Relaxed structures: Gd2Ir2O7

One point defect at a time was put into Gd2Ir2O7: Ir vacancy; O interstitial. The perfect cell has 44 atoms. Its lattice was held, and the atoms relaxed.

Gd2Ir2O7 (Fd-3m), spin-polarized, relaxed in PBEsol:
{"group": "Fd-3m", "origin": 2, "cell": {"a": 10.188}, "sites": [["Gd", "16d", 0, 0, 0.5], ["Ir", "16c", 0, 0, 0], ["O", "8b", 0.125, 0.125, 0.625], ["O", "48f", 0.0849, 0.375, 0.375]]}

Gd2Ir2O7 (Fd-3m), spin-polarized, relaxed in r2SCAN:
{"group": "Fd-3m", "origin": 2, "cell": {"a": 10.249}, "sites": [["Gd", "16d", 0, 0, 0.5], ["Ir", "16c", 0, 0, 0], ["O", "8b", 0.125, 0.125, 0.625], ["O", "48f", 0.0849, 0.375, 0.375]]}

A neutral Ir vacancy in Gd2Ir2O7 (Fd-3m), 44-atom cell, spin-polarized, relaxed in PBEsol:
{"group": "P2/m", "cell": {"a": 7.204, "b": 7.204, "c": 10.188, "beta": 90.0}, "sites": [["Gd", "1a", 0, 0, 0], ["Gd", "1d", 0.5, 0, 0], ["Gd", "1f", 0, 0.5, 0.5], ["Gd", "1h", 0.5, 0.5, 0.5], ["Gd", "4o", 0.2608, 0.2432, 0.7419], ["Ir", "1b", 0, 0.5, 0], ["Ir", "1c", 0, 0, 0.5], ["Ir", "1e", 0.5, 0.5, 0], ["Ir", "4o", 0.255, 0.2524, 0.2509], ["O", "2m", 0.2226, 0, 0.6049], ["O", "2m", 0.2497, 0, 0.8782], ["O", "2m", 0.2636, 0, 0.1723], ["O", "2n", 0.2278, 0.5, 0.3267], ["O", "2n", 0.2442, 0.5, 0.6253], ["O", "2n", 0.251, 0.5, 0.9186], ["O", "4o", 0.0462, 0.2892, 0.1241], ["O", "4o", 0.0638, 0.2123, 0.3855], ["O", "4o", 0.451, 0.2879, 0.1172], ["O", "4o", 0.4646, 0.2383, 0.3646]]}

A neutral Ir vacancy in Gd2Ir2O7 (Fd-3m), 44-atom cell, spin-polarized, relaxed in r2SCAN:
{"group": "P2/m", "cell": {"a": 7.247, "b": 7.247, "c": 10.249, "beta": 90.0}, "sites": [["Gd", "1a", 0, 0, 0], ["Gd", "1d", 0.5, 0, 0], ["Gd", "1f", 0, 0.5, 0.5], ["Gd", "1h", 0.5, 0.5, 0.5], ["Gd", "4o", 0.2542, 0.2446, 0.7436], ["Ir", "1b", 0, 0.5, 0], ["Ir", "1c", 0, 0, 0.5], ["Ir", "1e", 0.5, 0.5, 0], ["Ir", "4o", 0.2557, 0.2512, 0.2511], ["O", "2m", 0.2254, 0, 0.5941], ["O", "2m", 0.2489, 0, 0.8757], ["O", "2m", 0.2566, 0, 0.1679], ["O", "2n", 0.2337, 0.5, 0.3316], ["O", "2n", 0.2478, 0.5, 0.6253], ["O", "2n", 0.2525, 0.5, 0.9166], ["O", "4o", 0.0467, 0.2895, 0.1256], ["O", "4o", 0.0526, 0.2137, 0.3802], ["O", "4o", 0.4532, 0.2861, 0.1179], ["O", "4o", 0.4581, 0.2313, 0.3641]]}

A neutral O interstitial in Gd2Ir2O7 (Fd-3m), 44-atom cell, spin-polarized, relaxed in PBEsol:
45
Lattice="-5.0938 0 5.0938 -5.0938 0 -5.0938 0 -10.1877 0" pbc="T T T"
Gd -6.326 -6.387 -3.848
O -5.031 -0.039 -3.019
O -7.609 -7.664 -2.564
O -4.583 -7.621 -2.627
O -5.545 -2.634 -2.573
O -7.579 -0.435 -2.579
O -7.682 -4.677 -2.482
O -3.516 -4.487 -2.095
O -5.544 -5.537 -1.822
Gd -1.417 -3.962 -1.393
Gd -6.253 -8.892 -1.348
Gd -8.871 -6.383 -1.261
Ir -3.76 -6.288 -1.32
Gd -3.83 -1.416 -1.308
Ir -6.382 -3.878 -1.222
O -7.517 -2.421 -0.49
O -2.607 -7.741 -0.427
O -8.025 -10.167 -0.063
O -5.031 -7.275 -0.098
O -5.006 -0.009 -0.09
O -2.069 -0.036 -0.055
O -10.159 -5.064 -0.006
O -5.088 -3.012 0.019
O -2.921 -5.222 0.165
O -7.233 -5.052 0.194
O -7.535 -7.691 0.39
O -2.543 -2.579 0.396
Gd -8.902 -3.593 1.035
Gd -3.711 -8.951 1.2
Ir -8.851 -8.924 1.229
Ir -1.249 -1.305 1.227
Ir -6.252 -6.462 1.285
Ir -3.794 -3.839 1.288
Gd -6.28 -1.194 1.264
O -5.026 -5.132 2.129
O -5.359 -7.797 2.413
O -7.549 -2.412 2.434
O -7.593 -9.756 2.506
O -4.63 -2.527 2.494
O -5.044 -0.006 2.925
O -7.033 -6.11 3.02
Ir -6.316 -8.924 3.773
Ir -3.786 -1.257 3.766
O -5.047 -8.07 5.048
O -5.131 -2.084 4.97

A neutral O interstitial in Gd2Ir2O7 (Fd-3m), 44-atom cell, spin-polarized, relaxed in r2SCAN:
45
Lattice="-5.1244 0 5.1244 -5.1244 0 -5.1244 0 -10.2487 0" pbc="T T T"
Gd -6.359 -6.443 -3.876
O -5.047 -0.038 -3.028
O -7.649 -7.717 -2.584
O -4.606 -7.676 -2.641
O -5.573 -2.624 -2.569
O -7.617 -0.438 -2.595
O -7.733 -4.709 -2.496
O -3.544 -4.489 -2.041
O -5.567 -5.553 -1.846
Gd -6.309 -8.967 -1.355
Gd -1.405 -3.951 -1.376
Gd -8.926 -6.425 -1.275
Ir -3.786 -6.324 -1.321
Gd -3.834 -1.413 -1.311
Ir -6.411 -3.903 -1.247
O -2.597 -7.755 -0.45
O -7.571 -2.468 -0.482
O -8.059 -10.236 -0.052
O -5.092 -7.295 -0.1
O -2.076 -0.051 -0.069
O -5.03 -0.001 -0.085
O -10.224 -5.097 0
O -5.106 -3.026 0.017
O -2.941 -5.263 0.18
O -7.288 -5.1 0.172
O -7.617 -7.724 0.381
O -2.561 -2.606 0.39
Gd -8.958 -3.628 1.062
Ir -8.898 -8.984 1.24
Gd -3.737 -8.997 1.207
Ir -1.252 -1.309 1.234
Ir -6.301 -6.494 1.282
Ir -3.817 -3.868 1.3
Gd -6.309 -1.227 1.254
O -5.047 -5.166 2.152
O -5.382 -7.825 2.445
O -7.59 -2.434 2.448
O -7.629 -9.826 2.517
O -4.661 -2.558 2.51
O -7.129 -6.087 2.939
O -5.076 -0.02 2.946
Ir -6.347 -8.991 3.791
Ir -3.806 -1.271 3.789
O -5.165 -2.101 5.008
O -5.092 -8.121 5.09
